Relaxed point defects in ZnGa2SiAs4 (I-42m)

Each is one defect in a periodic cell, named by the atoms that it adds and removes. Nearby atoms may have rearranged, and its site needn't be the most stable one. Unless it was free, the lattice is the bulk crystal's, which may come from another functional.

One interstitial H atom (As24Ga12HSi6Zn6, charge +1), loosely relaxed in r2SCAN:
49
Lattice="2.8187 -8.456 -5.563 2.8187 8.456 -5.563 8.456 -2.8187 5.563" pbc="T T T"
Ga 5.639 -2.831 -8.384
As 6.785 1.155 -7.165
As 7.009 -4.269 -6.959
As 4.227 -1.408 -6.974
As 9.891 -1.379 -6.934
As 4.274 4.269 -6.94
H 7.592 2.045 -6.213
Si 5.637 -5.638 -5.601
Zn 8.44 -2.837 -5.595
Si 5.55 -0.077 -5.547
As 12.619 -1.38 -4.271
As 4.263 6.991 -4.265
As 7.021 -6.995 -4.248
As 4.281 -4.254 -4.247
As 9.902 -4.262 -4.247
As 7.01 -1.38 -4.24
As 4.256 1.383 -4.236
As 9.94 1.354 -4.199
As 6.993 4.301 -4.196
Ga 5.707 -8.522 -2.887
Ga 2.742 -5.573 -2.899
Ga 8.476 -5.643 -2.819
Ga 5.625 -2.8 -2.804
Ga 11.258 -2.811 -2.814
Ga 2.813 0.008 -2.808
Ga 8.438 0.006 -2.804
Ga 5.643 2.803 -2.795
As 9.83 -7.085 -1.393
As 7.152 -4.125 -1.427
As 4.2 -1.425 -1.386
As 9.848 -1.415 -1.395
As 1.444 1.446 -1.387
As 7.089 1.45 -1.379
As 9.831 4.196 -1.382
Si 8.453 -8.445 -0.051
Zn 11.255 -5.652 -0.028
Si 2.839 -2.808 -0.048
Si 8.496 -2.775 -0.021
Zn 5.649 0.004 -0.027
Zn 11.275 0.014 -0.033
Si 8.463 2.825 -0.024
Zn 5.966 -5.314 0.262
As 9.837 -4.185 1.323
As 7.095 -1.433 1.327
As 9.83 1.446 1.319
Ga 8.481 -5.616 2.779
Ga 5.656 -2.788 2.775
Ga 8.466 0.006 2.756
Zn 8.457 -2.817 5.523

One interstitial H atom (As24Ga12HSi6Zn6, charge -1), loosely relaxed in r2SCAN:
49
Lattice="2.8187 -8.456 -5.563 2.8187 8.456 -5.563 8.456 -2.8187 5.563" pbc="T T T"
Ga 5.572 -2.77 -8.287
As 7.054 1.411 -7.058
As 9.877 -1.388 -6.953
As 6.985 -4.255 -6.917
As 4.243 4.227 -6.946
As 4.389 -1.24 -6.824
Zn 2.869 -2.747 -5.66
Si 5.623 -5.643 -5.575
Zn 8.462 -2.857 -5.57
Si 11.264 -0.022 -5.586
Si 5.615 5.602 -5.583
Si 5.97 0.336 -5.242
H 6.841 1.215 -4.38
As 4.23 -4.264 -4.254
As 7.009 -7.023 -4.239
As 9.915 -4.278 -4.212
As 7.041 -1.47 -4.169
As 12.607 -1.407 -4.232
As 9.871 1.32 -4.242
As 4.158 1.398 -4.165
As 6.98 4.218 -4.24
As 4.239 6.966 -4.239
Ga 2.787 -5.647 -2.853
Ga 5.624 -8.487 -2.849
Ga 8.451 -5.648 -2.804
Ga 5.607 -2.862 -2.786
Ga 8.448 -0.065 -2.781
Ga 2.763 -0.032 -2.785
Ga 5.576 2.8 -2.782
Ga 11.239 2.768 -2.81
Ga 8.417 5.599 -2.806
Ga 11.317 -2.881 -2.723
As 9.826 -7.082 -1.366
As 7.092 -4.197 -1.368
As 4.165 -1.471 -1.372
As 1.412 1.431 -1.359
As 7.065 1.422 -1.385
As 9.805 4.156 -1.381
As 9.848 -1.467 -1.342
Zn 5.635 -5.662 -0.064
Si 8.458 -2.826 -0.006
Zn 5.627 -0.018 -0.029
Zn 11.234 0.008 0.007
Si 8.433 2.786 -0.006
Zn 11.245 5.61 -0.015
As 9.801 -4.234 1.338
As 7.059 -1.475 1.34
As 9.814 1.45 1.367
Ga 8.428 -0.014 2.769

One interstitial H atom (As24Ga12HSi6Zn6, atomic moments summing to 0.5 μB), loosely relaxed in r2SCAN:
49
Lattice="2.8187 -8.456 -5.563 2.8187 8.456 -5.563 8.456 -2.8187 5.563" pbc="T T T"
Ga 5.639 -2.798 -8.371
As 6.69 1.05 -7.291
As 7.01 -4.259 -6.959
As 4.204 -1.415 -6.946
As 9.89 -1.354 -6.935
As 4.292 4.271 -6.934
H 7.622 1.961 -6.279
Si 5.64 -5.628 -5.6
Zn 8.443 -2.817 -5.595
Si 5.557 -0.067 -5.559
Zn 2.834 2.833 -5.588
As 7.04 -6.983 -4.26
As 4.287 -4.241 -4.251
As 12.635 -1.358 -4.259
As 4.279 6.999 -4.266
As 9.909 -4.247 -4.243
As 7.011 -1.37 -4.227
As 4.261 1.376 -4.217
As 9.949 1.374 -4.199
As 7.022 4.306 -4.198
Ga 5.713 -8.499 -2.887
Ga 2.773 -5.567 -2.879
Ga 8.47 -5.621 -2.81
Ga 5.643 -2.804 -2.796
Ga 11.28 -2.797 -2.806
Ga 2.813 0.017 -2.79
Ga 8.46 0.019 -2.809
Ga 5.65 2.822 -2.803
As 9.817 -7.081 -1.391
As 7.127 -4.15 -1.386
As 4.203 -1.433 -1.383
As 9.852 -1.411 -1.389
As 1.43 1.455 -1.378
As 7.098 1.461 -1.388
As 9.842 4.202 -1.377
Si 8.444 -8.438 -0.04
Zn 11.24 -5.654 -0.02
Si 2.852 -2.819 -0.031
Si 8.488 -2.788 -0.017
Zn 5.659 0.009 -0.037
Si 8.469 2.835 -0.021
Zn 5.841 -5.449 0.164
As 9.834 -4.182 1.34
As 7.091 -1.436 1.328
As 9.835 1.456 1.328
Ga 8.484 -5.623 2.789
Ga 5.65 -2.782 2.789
Ga 8.459 0.014 2.758
Zn 8.455 -2.811 5.547

One interstitial Li atom (As48Ga24LiSi12Zn12, charge +1), relaxed in r2SCAN:
97
Lattice="-8.456 -8.456 -5.563 8.456 -8.456 -5.563 5.6373 -5.6373 11.1261" pbc="T T T"
Ga -0.009 -14.094 -8.346
As 4.247 -12.602 -6.958
As 1.367 -15.541 -6.925
As -1.375 -12.652 -6.92
Si -0.004 -16.906 -5.561
Zn 2.791 -14.094 -5.567
Si -0.004 -11.281 -5.573
Si 5.634 -11.222 -5.566
As 4.247 -15.583 -4.171
As 1.368 -12.647 -4.206
As 7.026 -12.602 -4.172
As -7.004 -9.892 -4.215
As -1.377 -9.907 -4.215
As 4.255 -9.885 -4.198
As -4.275 -7.019 -4.223
As 1.383 -6.997 -4.22
As 7.008 -7.01 -4.207
Ga -2.819 -5.638 -2.852
Ga -0.005 -14.094 -2.785
Ga -2.818 -11.286 -2.79
Ga 2.816 -11.278 -2.788
Ga -5.638 -8.453 -2.781
Ga 0.056 -8.494 -2.833
Ga 5.64 -8.445 -2.78
Ga 2.825 -5.633 -2.785
Ga 2.76 -16.95 -2.738
Ga 5.636 -14.092 -2.716
Ga 8.51 -11.235 -2.737
As 4.189 -18.364 -1.354
As -1.449 -12.722 -1.36
As -4.201 -9.845 -1.367
As 7.08 -9.823 -1.351
As -1.431 -7.131 -1.395
As 4.187 -7.081 -1.357
As 1.447 -4.189 -1.361
As 1.433 -15.458 -1.344
As 7.093 -15.478 -1.345
As 4.179 -12.712 -1.342
As 1.451 -9.838 -1.35
Zn 5.636 -22.539 0.002
Zn 5.623 -16.91 0
Si 2.813 -14.095 0.008
Si 8.453 -14.09 0.002
Zn -0.002 -11.286 -0.004
Zn 5.637 -11.27 0.007
Zn 11.273 -11.278 0.005
Si -2.822 -8.51 -0.004
Si 2.82 -8.455 -0.004
Li -2.816 -5.635 -0.003
Zn 0.025 -5.638 -0.004
Zn 5.633 -5.637 -0.002
Si 2.82 -2.821 -0.004
As 7.069 -18.368 1.344
As 9.817 -9.838 1.349
As 1.445 -18.351 1.356
As 4.188 -15.467 1.359
As 9.831 -15.463 1.354
As 1.444 -12.72 1.36
As 7.08 -12.722 1.356
As -1.439 -9.845 1.363
As 4.188 -9.827 1.355
As 1.448 -7.085 1.358
As 7.08 -7.079 1.355
As 4.188 -4.194 1.352
Ga 8.397 -16.874 2.734
Ga 2.818 -16.913 2.782
Ga -0.003 -14.095 2.776
Ga 5.629 -14.089 2.776
Ga 11.273 -14.083 2.776
Ga -2.824 -11.284 2.781
Ga 2.818 -11.273 2.778
Ga 8.45 -11.279 2.783
Ga 0.003 -8.458 2.776
Ga 5.636 -8.455 2.775
Ga 2.826 -5.64 2.778
As 1.366 -15.542 4.202
As 7 -15.528 4.212
As -1.374 -12.65 4.204
As 4.261 -12.646 4.205
As 9.906 -12.644 4.205
As 1.37 -9.901 4.203
As 7.007 -9.9 4.2
As 4.267 -7.013 4.204
As 1.382 -4.276 4.214
Zn 2.817 -14.098 5.55
Si -0.005 -11.274 5.548
Si 5.637 -11.274 5.548
Zn 8.458 -14.085 5.553
Si 11.269 -11.275 5.567
Zn 2.812 -8.451 5.552
Zn 8.444 -8.459 5.566
Si 5.634 -5.639 5.557
As 4.273 -9.889 6.904
As 7.004 -7.009 6.918
As 4.265 -4.265 6.915
Ga 5.641 -8.452 8.343
As 4.198 -7.068 9.761

One interstitial Ag atom (AgAs24Ga12Si6Zn6, charge +1), relaxed in r2SCAN:
49
Lattice="2.8187 -8.456 -5.563 2.8187 8.456 -5.563 8.456 -2.8187 5.563" pbc="T T T"
Zn 5.64 -0.023 -11.091
Ga 5.655 -2.816 -8.319
Ga 8.445 -0.04 -8.313
Ga 5.644 2.799 -8.335
As 7.013 -4.28 -6.913
As 4.274 -1.38 -6.921
As 9.909 -1.39 -6.91
As 7.011 1.352 -6.916
As 4.256 4.236 -6.928
Zn 2.855 -2.816 -5.558
Zn 8.444 -2.826 -5.577
Si 5.645 -0.017 -5.559
Si 5.618 5.594 -5.553
Si 5.651 -5.637 -5.549
Si 11.277 -0.027 -5.538
Zn 8.437 2.773 -5.542
As 6.971 -7.02 -4.177
As 4.263 -4.293 -4.21
As 9.922 -4.232 -4.219
As 7.013 -1.391 -4.212
As 12.661 -1.388 -4.197
As 9.905 1.349 -4.206
As 4.265 1.352 -4.222
As 7.005 4.239 -4.207
As 4.275 6.985 -4.204
Ga 5.642 -2.845 -2.815
Ga 11.297 -2.818 -2.765
Ga 2.822 -0.02 -2.82
Ga 8.47 -0.036 -2.795
Ga 5.604 2.817 -2.797
Ga 8.431 5.613 -2.771
Ga 8.39 -5.563 -2.693
As 4.133 -1.532 -1.422
As 9.83 -1.464 -1.357
As 7.103 1.457 -1.421
As 9.885 4.214 -1.396
As 9.841 -7.097 -1.304
As 7.029 -4.173 -1.305
As 1.507 1.371 -1.3
Zn 5.519 -0.123 -0.126
Si 8.523 2.863 -0.051
Si 8.477 -2.838 0
Zn 11.281 -0.032 -0.017
As 9.837 -4.216 1.341
As 7.099 -1.511 1.373
Ag 6.992 1.295 1.37
As 9.882 1.443 1.352
Ga 8.473 -5.664 2.765
Ga 8.556 -0.101 2.887

One interstitial Ag atom (AgAs24Ga12Si6Zn6, charge -1), relaxed in r2SCAN:
49
Lattice="2.8187 -8.456 -5.563 2.8187 8.456 -5.563 8.456 -2.8187 5.563" pbc="T T T"
Ga 5.628 -2.782 -8.411
As 6.962 -4.214 -6.973
As 4.276 -1.362 -6.941
As 7.042 1.388 -6.911
As 4.263 4.28 -6.91
As 9.791 -1.467 -6.685
Si 5.485 -5.5 -5.674
Si 5.638 0.012 -5.568
Si 11.285 -0.003 -5.454
Zn 8.312 -2.931 -5.394
Zn 2.939 -2.73 -5.449
As 6.882 -6.903 -4.371
As 9.91 -4.324 -4.2
As 4.266 -4.224 -4.177
As 6.952 -1.353 -4.16
As 12.718 -1.379 -4.196
As 4.258 1.378 -4.226
As 9.887 1.377 -4.156
As 7.01 4.275 -4.198
As 4.276 7.045 -4.241
Ga 5.671 -8.455 -2.79
Ag 8.41 -8.495 -2.814
Ga 8.466 -5.737 -2.815
Ga 2.839 -5.614 -2.754
Ga 11.304 -2.826 -2.841
Ga 2.829 0.012 -2.773
Ga 5.62 2.829 -2.781
Ga 5.652 -2.839 -2.721
Ga 8.439 -0.01 -2.747
As 1.399 1.502 -1.458
As 7.166 -4.246 -1.384
As 9.895 -1.474 -1.428
As 4.198 -1.448 -1.351
As 7.048 1.444 -1.357
As 9.83 4.222 -1.373
As 9.92 -7.039 -1.192
Si 8.633 -2.932 -0.087
Zn 0.041 0.04 -0.055
Zn 5.668 -5.611 0.006
Si 2.833 -2.804 0.009
Zn 5.603 -0.001 0.045
Zn 11.264 -0.004 -0.017
Si 8.449 2.825 -0.04
As 7.142 -1.575 1.174
As 9.808 1.454 1.316
As 9.88 -4.222 1.372
Ga 8.383 -0.013 2.685
Ga 8.461 -5.624 2.793
Ga 5.609 -2.771 2.784

One interstitial Ag atom (AgAs48Ga24Si12Zn12, atomic moments summing to 0.5 μB), relaxed in r2SCAN:
97
Lattice="-8.456 -8.456 -5.563 8.456 -8.456 -5.563 5.6373 -5.6373 11.1261" pbc="T T T"
As -1.442 -15.467 -9.778
Ga -0.023 -14.081 -8.373
As 1.309 -15.609 -6.997
As 4.281 -12.623 -6.993
As -1.381 -12.648 -6.929
Zn 2.701 -14.203 -5.701
Zn -2.817 -14.086 -5.558
Si -5.634 -11.277 -5.573
Si -0.021 -11.259 -5.588
Si 5.678 -11.239 -5.588
As 4.272 -15.601 -4.194
Ag 4.152 -12.789 -4.181
As -4.265 -12.645 -4.21
As 1.317 -12.635 -4.205
As 7.058 -12.644 -4.202
As -6.999 -9.895 -4.221
As -1.381 -9.892 -4.215
As 4.268 -9.853 -4.209
As -4.259 -7.009 -4.226
As 1.378 -7.006 -4.22
Ga 2.795 -16.944 -2.771
Ga -0.022 -14.108 -2.772
Ga -2.819 -11.28 -2.795
Ga 8.487 -11.258 -2.775
Ga -5.611 -8.476 -2.813
Ga -0.023 -8.421 -2.801
Ga 5.645 -8.426 -2.766
Ga -2.801 -5.645 -2.818
Ga 2.819 -5.636 -2.79
Ga 5.749 -14.195 -2.676
Ga 2.725 -11.169 -2.694
As 1.449 -15.467 -1.366
As -1.449 -12.717 -1.359
As -4.18 -9.832 -1.368
As 7.08 -9.832 -1.367
As -1.45 -7.062 -1.359
As 1.454 -4.189 -1.367
As 4.183 -18.363 -1.35
As 7.169 -15.541 -1.279
As 4.189 -12.718 -1.327
As 1.379 -9.751 -1.292
As 4.189 -7.066 -1.345
Zn 0.006 -16.915 -0.014
Zn 5.619 -16.931 0.022
Si -2.814 -14.088 0.001
Si 2.806 -14.102 0.005
Si 8.492 -14.084 0.027
Zn -5.623 -11.262 0.003
Zn -0.017 -11.285 0.021
Zn 5.657 -11.264 0.003
Si -2.801 -8.469 -0.02
Si 8.434 -8.477 0.008
Si 2.826 -8.431 0.026
Zn 0.026 -5.642 -0.009
As 7.084 -18.362 1.349
As -1.43 -15.466 1.339
As -4.183 -12.702 1.349
As 4.18 -15.471 1.358
As 9.86 -15.451 1.358
As 1.445 -12.725 1.361
As 7.084 -12.728 1.355
As -1.445 -9.828 1.366
As 4.192 -9.833 1.353
As 9.822 -9.842 1.351
As 1.459 -7.064 1.376
As 7.073 -7.082 1.354
Ga 8.441 -16.88 2.745
Ga 2.805 -16.919 2.775
Ga -0.007 -14.095 2.778
Ga 5.629 -14.096 2.774
Ga 11.293 -14.071 2.775
Ga -2.828 -11.269 2.787
Ga 2.828 -11.285 2.782
Ga 8.45 -11.278 2.779
Ga 0.038 -8.482 2.773
Ga 5.632 -8.457 2.78
Ga 2.826 -5.615 2.796
As 1.371 -15.54 4.196
As 7.004 -15.535 4.193
As -1.366 -12.633 4.198
As 4.277 -12.648 4.204
As 9.904 -12.644 4.196
As 1.398 -9.908 4.208
As 7.014 -9.899 4.198
As 4.272 -7 4.206
As 1.385 -4.248 4.223
Zn 2.817 -14.092 5.544
Zn 8.446 -14.082 5.535
Zn -2.796 -14.075 5.56
Si 0.005 -11.269 5.55
Si 5.644 -11.272 5.554
Si 11.267 -11.28 5.563
Zn 2.835 -8.45 5.56
As 4.283 -9.895 6.908
As 9.896 -9.901 6.91
Ga 5.661 -8.45 8.326
As 4.237 -7.048 9.741

One interstitial Cl atom (As24ClGa12Si6Zn6, charge -1), relaxed in r2SCAN:
49
Lattice="2.8187 -8.456 -5.563 2.8187 8.456 -5.563 8.456 -2.8187 5.563" pbc="T T T"
Zn 5.637 -0.011 -11.101
Ga 5.722 -2.799 -8.304
As 7.048 -4.266 -6.878
As 4.283 -1.361 -6.911
As 9.957 -1.319 -6.94
As 7.012 1.389 -6.875
As 4.278 4.282 -6.921
Zn 8.506 -2.752 -5.595
Zn 2.845 2.839 -5.574
Si 5.611 -5.608 -5.537
Zn 2.867 -2.779 -5.495
Si 5.633 0.009 -5.542
Zn 8.453 2.829 -5.519
As 6.916 -6.97 -4.195
As 4.293 -4.227 -4.178
As 9.927 -4.094 -4.169
As 7.018 -1.375 -4.227
As 12.695 -1.348 -4.164
As 4.239 1.371 -4.224
As 9.934 1.381 -4.197
As 6.997 4.295 -4.206
As 4.293 7.031 -4.181
Ga 5.626 -8.416 -2.759
Ga 2.857 -5.602 -2.758
Ga 5.677 -2.808 -2.759
Ga 2.814 0.03 -2.763
Ga 8.479 -0.01 -2.832
Ga 5.605 2.847 -2.842
Ga 8.49 5.606 -2.759
Ga 8.476 -5.577 -2.731
Ga 11.306 -2.741 -2.729
Ga 11.271 2.852 -2.746
As 7.097 1.48 -1.554
As 4.169 -1.458 -1.391
As 7.068 -4.177 -1.308
As 9.814 -1.42 -1.318
As 1.466 1.433 -1.306
As 9.823 4.179 -1.302
As 9.888 -7.06 -1.212
Zn 5.621 0.003 -0.12
Si 8.477 -2.856 0.034
Si 2.823 -2.795 0.005
Si 8.508 -8.435 0.053
Si 8.409 2.781 0.078
As 9.858 -4.19 1.389
As 7.108 -1.543 1.353
Cl 7.021 1.408 1.354
As 9.98 1.47 1.399
Ga 8.515 -0.007 2.822

One interstitial Cl atom (As24ClGa12Si6Zn6, charge +1), loosely relaxed in r2SCAN:
49
Lattice="2.8187 -8.456 -5.563 2.8187 8.456 -5.563 8.456 -2.8187 5.563" pbc="T T T"
Ga 5.64 -2.767 -8.365
As 7.014 -4.198 -6.945
As 4.258 -1.342 -6.95
As 9.932 -1.344 -6.942
As 7.033 1.373 -6.929
As 4.286 4.255 -6.918
Zn 2.842 -8.448 -5.558
Zn 2.924 -2.871 -5.597
Zn 8.484 -2.795 -5.595
Si 5.645 0.011 -5.59
Si 5.699 -5.556 -5.508
As 4.261 1.391 -4.265
As 7.037 4.32 -4.318
As 6.992 -6.916 -4.165
As 4.298 -4.241 -4.188
As 9.921 -4.242 -4.23
As 7.026 -1.361 -4.246
As 12.682 -1.364 -4.21
As 9.924 1.35 -4.219
As 4.294 7.027 -4.222
Ga 2.845 -0.006 -2.857
Ga 5.574 2.979 -2.936
Ga 5.649 -8.445 -2.795
Ga 2.852 -5.627 -2.781
Ga 8.548 -5.642 -2.79
Ga 5.718 -2.819 -2.796
Ga 11.274 -2.783 -2.797
Ga 8.416 0.021 -2.805
Ga 11.292 2.771 -2.776
Ga 8.396 5.537 -2.709
As 7.054 1.652 -1.568
As 4.184 -1.469 -1.458
As 9.89 -7.107 -1.357
As 7.124 -4.237 -1.373
As 9.803 -1.431 -1.369
As 9.865 4.15 -1.325
As 1.616 1.411 -1.244
Zn 5.143 0.48 -0.505
Si 8.503 -8.457 0.002
Zn 5.672 -5.666 -0.014
Si 8.617 -3 -0.047
Si 2.824 -2.766 -0.046
Zn 11.262 -0.002 -0.028
Si 8.441 2.81 0.001
Cl 7.025 -0.209 0.65
As 9.939 -4.325 1.349
As 9.867 1.454 1.352
As 7.627 -1.981 1.836
Ga 8.726 0.047 2.992

One interstitial Cl atom (As24ClGa12Si6Zn6, atomic moments summing to 0.6 μB), loosely relaxed in r2SCAN:
49
Lattice="2.8187 -8.456 -5.563 2.8187 8.456 -5.563 8.456 -2.8187 5.563" pbc="T T T"
Ga 5.638 -2.784 -8.382
As 4.279 -1.333 -6.968
As 7.017 -4.199 -6.945
As 9.908 -1.333 -6.935
As 7.027 1.395 -6.934
As 4.276 4.279 -6.926
Zn 2.963 -2.902 -5.644
Zn 8.475 -2.795 -5.585
Si 5.648 0.023 -5.589
Si 5.71 -5.574 -5.512
As 4.258 1.401 -4.269
As 7.038 4.356 -4.323
As 7.004 -6.922 -4.162
As 4.318 -4.248 -4.195
As 9.914 -4.246 -4.22
As 12.674 -1.354 -4.227
As 7.026 -1.35 -4.233
As 9.922 1.371 -4.215
As 4.283 7.029 -4.234
Ga 2.814 0 -2.87
Ga 5.588 2.997 -2.948
Ga 5.637 -8.437 -2.8
Ga 2.835 -5.61 -2.792
Ga 8.52 -5.621 -2.769
Ga 5.699 -2.799 -2.779
Ga 11.274 -2.772 -2.801
Ga 8.424 0.038 -2.788
Ga 8.403 5.583 -2.717
As 7.042 1.669 -1.58
As 4.173 -1.427 -1.459
As 9.873 -7.105 -1.373
As 7.124 -4.199 -1.355
As 9.804 -1.435 -1.371
As 1.595 1.438 -1.262
As 9.823 4.137 -1.306
Zn 5.227 0.463 -0.458
Si 2.826 -2.748 -0.064
Si 8.484 -8.438 -0.006
Zn 5.671 -5.639 -0.015
Si 8.613 -2.97 0.01
Zn 0.015 0.007 -0.028
Zn 11.257 0.011 -0.038
Si 8.426 2.784 0.02
Cl 7.058 -0.326 0.59
As 9.997 -4.365 1.293
As 9.84 1.428 1.367
As 7.785 -2.221 2.078
Ga 8.479 -5.631 2.773
Ga 8.616 -0.008 2.919

One interstitial O atom (As24Ga12OSi6Zn6, charge -2), loosely relaxed in r2SCAN:
49
Lattice="2.8187 -8.456 -5.563 2.8187 8.456 -5.563 8.456 -2.8187 5.563" pbc="T T T"
Ga 5.598 -2.806 -8.331
Ga 5.638 2.871 -8.226
As 7.077 1.309 -6.986
As 7.026 -4.238 -6.926
As 4.257 -1.357 -6.885
As 9.946 -1.357 -6.798
As 4.417 4.422 -6.805
Si 5.652 -5.602 -5.557
Si 5.674 0.043 -5.575
Zn 8.478 2.727 -5.599
Zn 2.895 2.927 -5.635
Zn 2.816 -2.807 -5.529
Zn 8.468 -2.811 -5.525
Si 11.303 0.013 -5.487
As 7.037 -6.93 -4.213
As 4.265 -4.267 -4.198
As 9.935 -4.259 -4.188
As 7.024 -1.342 -4.201
As 12.703 -1.331 -4.162
As 4.254 1.391 -4.241
As 9.949 1.402 -4.164
As 7.042 4.084 -4.205
As 4.104 7.051 -4.21
Ga 5.783 -8.636 -2.931
Ga 8.472 -5.603 -2.755
Ga 5.644 -2.803 -2.805
Ga 11.302 -2.789 -2.776
Ga 2.81 0.013 -2.836
Ga 8.47 0.035 -2.762
Ga 5.639 2.766 -2.756
Ga 11.31 2.807 -2.66
As 4.216 -1.397 -1.466
As 1.469 1.455 -1.353
As 9.775 4.256 -1.416
As 9.839 -7.082 -1.337
As 7.083 -4.163 -1.344
As 9.864 -1.417 -1.349
As 7.088 1.435 -1.302
Si 8.492 -2.803 0.006
Zn 5.578 -0.057 0.045
Si 8.494 2.856 -0.015
Zn 11.201 5.659 -0.047
Si 3.17 -2.473 0.393
As 7.151 -1.436 1.345
As 9.801 -4.203 1.369
O 4.12 -1.53 1.444
As 9.827 1.454 1.357
Ga 5.465 -2.706 2.627
Ga 8.479 0.004 2.786

One interstitial O atom (As24Ga12OSi6Zn6), loosely relaxed in r2SCAN:
49
Lattice="2.8187 -8.456 -5.563 2.8187 8.456 -5.563 8.456 -2.8187 5.563" pbc="T T T"
Ga 8.407 0.011 -8.328
Ga 5.608 2.835 -8.343
Ga 5.736 -2.884 -8.193
As 4.234 -1.397 -6.938
As 9.878 -1.342 -6.93
As 6.957 1.382 -6.905
As 4.233 4.296 -6.936
As 7.08 -4.317 -6.807
Zn 8.361 -2.663 -5.557
Si 5.572 0.005 -5.562
Zn 8.414 2.828 -5.565
Si 5.654 -5.669 -5.495
Zn 14.015 -2.896 -5.469
Zn 2.811 -2.819 -5.536
Si 5.609 5.645 -5.549
As 4.267 -4.273 -4.192
As 9.721 -4.09 -4.225
As 12.607 -1.358 -4.192
As 6.928 -1.32 -4.181
As 4.2 1.372 -4.225
As 9.88 1.382 -4.232
As 6.977 4.279 -4.208
As 7.012 -7.024 -4.147
As 4.231 6.961 -4.149
Ga 8.481 -5.622 -2.779
Ga 11.231 -2.826 -2.79
Ga 8.436 0.028 -2.794
Ga 5.579 2.823 -2.828
Ga 11.219 2.833 -2.786
Ga 5.631 -2.839 -2.747
Ga 2.82 -0.02 -2.741
As 9.871 -7.087 -1.365
As 9.784 -1.442 -1.37
As 7.007 1.47 -1.426
As 9.764 4.227 -1.382
As 7.083 -4.205 -1.333
As 4.201 -1.454 -1.323
As 1.476 1.307 -1.191
Zn 11.282 -0.037 -0.089
Si 8.175 3.035 -0.121
Si 8.452 -8.434 -0.014
Si 8.445 -2.812 0.023
Zn 5.635 0.036 0.01
O 8.813 2.258 1.153
As 9.814 -4.187 1.38
As 7.105 -1.404 1.365
As 10.123 1.125 1.674
Ga 5.614 -2.768 2.749
Ga 8.525 -0.165 2.955

One interstitial O atom (As24Ga12OSi6Zn6, charge -1, atomic moments summing to 0.6 μB), loosely relaxed in r2SCAN:
49
Lattice="2.8187 -8.456 -5.563 2.8187 8.456 -5.563 8.456 -2.8187 5.563" pbc="T T T"
Ga 5.592 -2.807 -8.329
Ga 5.641 2.874 -8.242
As 7.079 1.325 -6.971
As 7.03 -4.234 -6.922
As 4.249 -1.362 -6.879
As 9.936 -1.36 -6.781
As 4.414 4.422 -6.79
Si 5.654 -5.604 -5.563
Si 5.677 0.033 -5.582
Zn 8.5 2.728 -5.598
Zn 2.894 2.925 -5.631
Zn 2.819 -2.806 -5.522
Zn 8.464 -2.815 -5.518
Si 11.313 0.018 -5.494
As 7.044 -6.937 -4.215
As 4.269 -4.268 -4.194
As 9.929 -4.255 -4.177
As 7.021 -1.342 -4.191
As 4.264 1.389 -4.24
As 9.948 1.395 -4.159
As 7.038 4.07 -4.21
As 4.089 7.05 -4.211
As 12.694 -1.329 -4.149
Ga 5.791 -8.644 -2.955
Ga 8.473 -5.609 -2.754
Ga 5.647 -2.809 -2.807
Ga 11.298 -2.792 -2.77
Ga 2.818 0.017 -2.838
Ga 8.47 0.03 -2.763
Ga 5.637 2.763 -2.755
Ga 11.315 2.812 -2.685
As 4.225 -1.393 -1.463
As 1.47 1.454 -1.353
As 9.791 4.259 -1.392
As 9.846 -7.074 -1.33
As 7.082 -4.167 -1.345
As 9.867 -1.412 -1.342
As 7.09 1.433 -1.299
Zn 11.201 -11.22 -0.041
Si 8.489 -2.804 -0.006
Zn 5.594 -0.051 0.026
Si 8.484 2.859 -0.01
Si 3.152 -2.486 0.362
As 7.153 -1.437 1.349
As 9.804 -4.192 1.372
O 4.089 -1.555 1.442
As 9.83 1.452 1.359
Ga 5.449 -2.692 2.597
Ga 8.477 0.01 2.786

One interstitial Mg atom (As24Ga12MgSi6Zn6, charge +2), loosely relaxed in r2SCAN:
49
Lattice="2.8187 -8.456 -5.563 2.8187 8.456 -5.563 8.456 -2.8187 5.563" pbc="T T T"
Ga 5.736 -2.745 -8.265
As 7.029 -4.264 -6.891
As 4.261 -1.383 -6.901
As 9.877 -1.342 -6.908
As 7.004 1.378 -6.932
As 4.268 4.282 -6.933
Zn 2.824 -8.435 -5.559
Zn 2.836 -2.848 -5.55
Zn 8.452 -2.787 -5.56
Si 5.637 0.016 -5.579
Zn 2.876 2.827 -5.582
Zn 8.44 2.804 -5.582
Si 5.651 -5.638 -5.543
As 7.023 -7.004 -4.198
As 4.281 -4.271 -4.206
As 9.88 -4.234 -4.206
As 6.971 -1.38 -4.228
As 12.675 -1.342 -4.217
As 4.239 1.342 -4.218
As 9.919 1.395 -4.237
As 6.999 4.253 -4.23
As 4.275 7.031 -4.22
Ga 11.382 -2.87 -2.861
Ga 8.457 0 -2.914
Ga 5.54 2.869 -2.861
Ga 5.635 -8.436 -2.786
Ga 2.832 -5.617 -2.774
Ga 8.462 -5.638 -2.781
Ga 5.633 -2.825 -2.779
Ga 2.813 -0.017 -2.775
Ga 11.272 2.818 -2.78
Ga 8.344 5.583 -2.701
As 7.061 -4.22 -1.376
As 4.189 -1.46 -1.369
As 9.853 -1.525 -1.423
As 7.06 1.516 -1.422
As 9.853 4.223 -1.363
As 9.82 -7.065 -1.338
As 1.48 1.433 -1.337
Si 8.462 -8.454 0.002
Si 8.459 -2.926 0.002
Si 2.813 -2.809 0.001
Zn 5.575 -0.01 -0.005
Mg 8.458 -0.007 -0.002
Si 8.458 2.914 0.002
As 9.854 -4.228 1.365
As 7.06 -1.535 1.415
As 9.857 1.529 1.418
Ga 8.462 -0.004 2.906
